Relaxed surfaces of CdZnSeS (R3m)

Miller indices refer to the conventional cell with roughly a = 4.0 Å, c = 19.9 Å. A slab's termination, or an adsorbate's site, needn't be the most stable one. Unless it was free, the lattice is the bulk crystal's, which may come from another functional.

A (11-20) slab (7 Cd, 7 S, 7 Se and 7 Zn atoms), relaxed in r2SCAN+rVV10:
28
Lattice="6.9901 0 0 2.33 6.6069 0 0 0 26.4872" pbc="T T F"
S 4.702 5.651 6.88
Se 7.022 2.633 7.025
Cd 0.266 0.132 7.519
Zn 4.913 3.547 7.639
Cd 5.753 6.515 8.996
Zn 8.07 3.316 9.107
Se 3.428 2.538 9.226
S 8.103 5.634 9.166
S 4.631 5.664 11.145
Se 6.949 2.562 11.202
Zn 4.614 3.348 11.242
Cd 9.256 6.538 11.225
Se 3.442 2.563 13.244
Zn 8.093 3.329 13.244
S 8.086 5.639 13.244
Cd 5.731 6.534 13.244
Zn 4.614 3.348 15.245
Se 6.949 2.562 15.285
S 4.631 5.664 15.342
Cd 9.256 6.538 15.262
Se 3.428 2.538 17.261
S 8.103 5.634 17.321
Zn 8.07 3.316 17.38
Cd 5.753 6.515 17.491
Zn 4.913 3.547 18.848
Cd 0.266 0.132 18.968
Se 7.022 2.633 19.463
S 4.702 5.651 19.607

A (11-20) slab (10 Cd, 10 S, 10 Se and 10 Zn atoms), relaxed in r2SCAN+rVV10 with the first 16 atoms held:
40
Lattice="6.9901 0 0 2.33 6.6069 0 0 0 32.5408" pbc="T T F"
Se 3.495 2.583 13.244
Zn 8.155 3.368 13.244
S 8.155 5.679 13.244
Cd 5.825 6.577 13.244
Se 6.99 2.583 15.261
Zn 4.66 3.368 15.261
S 4.66 5.679 15.261
Cd 2.33 6.577 15.261
Se 3.495 2.583 17.279
Zn 8.155 3.368 17.279
S 8.155 5.679 17.279
Cd 5.825 6.577 17.279
Se 6.99 2.583 19.297
Zn 4.66 3.368 19.297
S 4.66 5.679 19.297
Cd 2.33 6.577 19.297
S 4.771 5.686 6.878
Se 7.085 2.671 7.025
Cd 0.344 0.174 7.531
Zn 4.975 3.582 7.642
Cd 5.823 6.547 8.995
Zn 8.135 3.353 9.107
Se 3.492 2.571 9.23
S 8.175 5.67 9.17
S 4.708 5.697 11.146
Se 7.013 2.598 11.203
Zn 4.678 3.384 11.246
Cd 2.345 6.572 11.225
Se 3.518 2.598 21.338
Zn 8.173 3.384 21.295
Cd 5.84 6.572 21.315
S 8.203 5.697 21.395
Se 6.987 2.571 23.311
Zn 4.64 3.353 23.433
S 4.68 5.67 23.371
Cd 2.328 6.547 23.546
Zn 1.48 3.582 24.899
Cd 3.839 0.174 25.009
Se 3.59 2.671 25.516
S 8.266 5.686 25.662
